Relaxed crystal structures

NaSrCoH6 (F-43m), relaxed in r2SCAN:
{"group": "F-43m", "cell": {"a": 7.23}, "sites": [["Na", "4a", 0, 0, 0], ["Sr", "4b", 0.5, 0.5, 0.5], ["Co", "4c", 0.25, 0.25, 0.25], ["H", "24g", 0.0373, 0.25, 0.25]]}

NaCoC4O4 (P-43m), relaxed in r2SCAN:
{"group": "P-43m", "cell": {"a": 5.952}, "sites": [["Co", "1a", 0, 0, 0], ["Na", "1b", 0.5, 0.5, 0.5], ["C", "4e", 0.1681, 0.1681, 0.1681], ["O", "4e", 0.2809, 0.2809, 0.2809]]}

NaMgCoH6 (F-43m), relaxed in r2SCAN:
{"group": "F-43m", "cell": {"a": 6.906}, "sites": [["Co", "4a", 0, 0, 0], ["Mg", "4b", 0.5, 0.5, 0.5], ["Na", "4c", 0.25, 0.25, 0.25], ["H", "24f", 0.2225, 0, 0]]}

NaCoBeH6 (P3m1), relaxed in r2SCAN:
{"group": "P3m1", "cell": {"a": 5.038, "c": 4.057}, "sites": [["Co", "1a", 0, 0, 0], ["Be", "1a", 0, 0, 0.5001], ["Na", "1b", "1/3", "2/3", 0.8247], ["H", "3d", 0.1396, 0.8604, 0.227], ["H", "3d", 0.8585, 0.1415, 0.7808]]}

NaCoBeH6 (P3m1), relaxed in PBEsol:
{"group": "P3m1", "cell": {"a": 5.04, "c": 4.05}, "sites": [["Co", "1a", 0, 0, 0], ["Be", "1a", 0, 0, 0.5006], ["Na", "1b", "1/3", "2/3", 0.8228], ["H", "3d", 0.1401, 0.8599, 0.2265], ["H", "3d", 0.8573, 0.1427, 0.7831]]}

NaCoZnH6 (P3m1), relaxed in r2SCAN:
{"group": "P3m1", "cell": {"a": 5.177, "c": 4.523}, "sites": [["Co", "1a", 0, 0, 0], ["Zn", "1a", 0, 0, 0.501], ["Na", "1b", "1/3", "2/3", 0.8759], ["H", "3d", 0.1403, 0.8597, 0.1947], ["H", "3d", 0.8558, 0.1442, 0.8179]]}

NaMgCoH6 (P3m1), relaxed in r2SCAN:
{"group": "P3m1", "cell": {"a": 5.245, "c": 4.761}, "sites": [["Co", "1a", 0, 0, 0], ["Mg", "1a", 0, 0, 0.5012], ["Na", "1b", "1/3", "2/3", 0.9193], ["H", "3d", 0.1382, 0.8618, 0.1862], ["H", "3d", 0.8577, 0.1423, 0.8246]]}

NaBaCoH6 (F-43m), relaxed in PBEsol:
{"group": "F-43m", "cell": {"a": 7.499}, "sites": [["Na", "4a", 0, 0, 0], ["Ba", "4b", 0.5, 0.5, 0.5], ["Co", "4c", 0.25, 0.25, 0.25], ["H", "24g", 0.0445, 0.25, 0.25]]}

NaMgCoH6 (F-43m), relaxed in PBEsol:
{"group": "F-43m", "cell": {"a": 6.544}, "sites": [["Na", "4a", 0, 0, 0], ["Mg", "4b", 0.5, 0.5, 0.5], ["Co", "4c", 0.25, 0.25, 0.25], ["H", "24g", 0.0173, 0.25, 0.25]]}

NaRaCoH6 (F-43m), relaxed in r2SCAN:
{"group": "F-43m", "cell": {"a": 7.765}, "sites": [["Na", "4a", 0, 0, 0], ["Ra", "4b", 0.5, 0.5, 0.5], ["Co", "4c", 0.25, 0.25, 0.25], ["H", "24g", 0.0508, 0.25, 0.25]]}

NaBaCoH6 (P63mc), relaxed in r2SCAN:
{"group": "P6_3mc", "cell": {"a": 5.144, "c": 8.93}, "sites": [["Co", "2b", "1/3", "2/3", 0.25], ["Na", "2b", "1/3", "2/3", 0.6559], ["Ba", "2a", 0, 0, 0.409], ["H", "6c", 0.4737, 0.5263, 0.3492], ["H", "6c", 0.1888, 0.8112, 0.1526]]}

NaBaCoH6 (P4/nmm), relaxed in r2SCAN:
{"group": "P4/nmm", "origin": 2, "cell": {"a": 5.419, "c": 7.35}, "sites": [["Na", "2a", 0.75, 0.25, 0], ["Ba", "2b", 0.75, 0.25, 0.5], ["Co", "2c", 0.25, 0.25, 0.2438], ["H", "2c", 0.25, 0.25, 0.0398], ["H", "2c", 0.25, 0.25, 0.4602], ["H", "8j", 0.4518, 0.4518, 0.2338]]}
